Relaxed structures from a DFT study of a free-standing (210) film of 16 cation layers cut from rock salt (Fm-3m) MgO; 2×1 cell, with 2 H2O taken up on each face per 39 Å² cell

They can include metastable forms, forms that only their symmetry keeps from distorting, and reference structures, such as a clean host or a free molecule. Many lattices were held, and may come from another functional. Learned potentials proposed many of the starting structures, and made any amorphous part.

A film (8 H, 32 Mg and 36 O atoms), relaxed in r2SCAN+rVV10:
76
Lattice="8.3737 0 0 2.0934 4.6811 0 0 0 31.4" pbc="T T F"
H 2.453 3.71 6.982
H 6.643 3.71 6.983
O 1.969 3.427 7.756
O 6.156 3.427 7.756
H 4.313 2.502 8.041
H 8.501 2.502 8.041
O 4.198 1.79 8.691
O 8.384 1.79 8.691
Mg 2.127 1.762 8.783
Mg 6.314 1.762 8.783
Mg 2.101 4.561 9.496
Mg 6.288 4.561 9.496
O 2.098 0.003 9.652
O 6.285 0.003 9.652
O 2.101 2.793 10.539
O 6.288 2.793 10.539
Mg 4.196 2.839 10.572
Mg 8.383 2.839 10.572
Mg 2.098 0.924 11.493
O 4.191 0.942 11.469
Mg 6.285 0.924 11.493
O 8.378 0.942 11.469
O 4.193 3.743 12.432
O 8.38 3.743 12.432
Mg 2.1 3.756 12.418
Mg 6.287 3.756 12.418
O 2.099 1.875 13.357
Mg 4.192 1.871 13.356
O 6.286 1.875 13.357
Mg 8.379 1.871 13.356
O 0.006 0.003 14.294
Mg 2.099 0.002 14.299
O 4.192 0.003 14.294
Mg 6.286 0.002 14.299
Mg 2.098 2.81 15.23
O 4.192 2.81 15.233
Mg 6.285 2.81 15.23
O 8.379 2.81 15.233
O 2.098 0.938 16.168
Mg 4.192 0.939 16.171
O 6.285 0.938 16.168
Mg 8.379 0.939 16.171
O 2.098 3.746 17.106
Mg 4.192 3.747 17.102
O 6.285 3.746 17.106
Mg 8.379 3.747 17.102
Mg 2.098 1.877 18.045
O 4.192 1.873 18.044
Mg 6.285 1.877 18.045
O 8.379 1.873 18.044
O 2.097 0.005 18.969
O 6.284 0.005 18.969
Mg 2.097 4.673 18.983
Mg 6.284 4.673 18.983
O 2.099 2.806 19.932
Mg 4.192 2.824 19.908
O 6.286 2.806 19.932
Mg 8.379 2.824 19.908
Mg 2.094 0.909 20.828
Mg 6.281 0.909 20.828
O 4.189 0.955 20.861
O 8.376 0.955 20.861
O 4.192 3.745 21.748
O 8.379 3.745 21.748
Mg 2.096 3.868 21.904
Mg 6.283 3.868 21.904
Mg 4.163 1.986 22.617
Mg 8.35 1.986 22.617
O 2.092 1.958 22.709
O 6.279 1.958 22.709
H 1.978 1.245 23.359
H 6.165 1.245 23.359
O 4.32 0.321 23.644
O 8.507 0.321 23.644
H 3.835 0.038 24.418
H 8.022 0.038 24.418
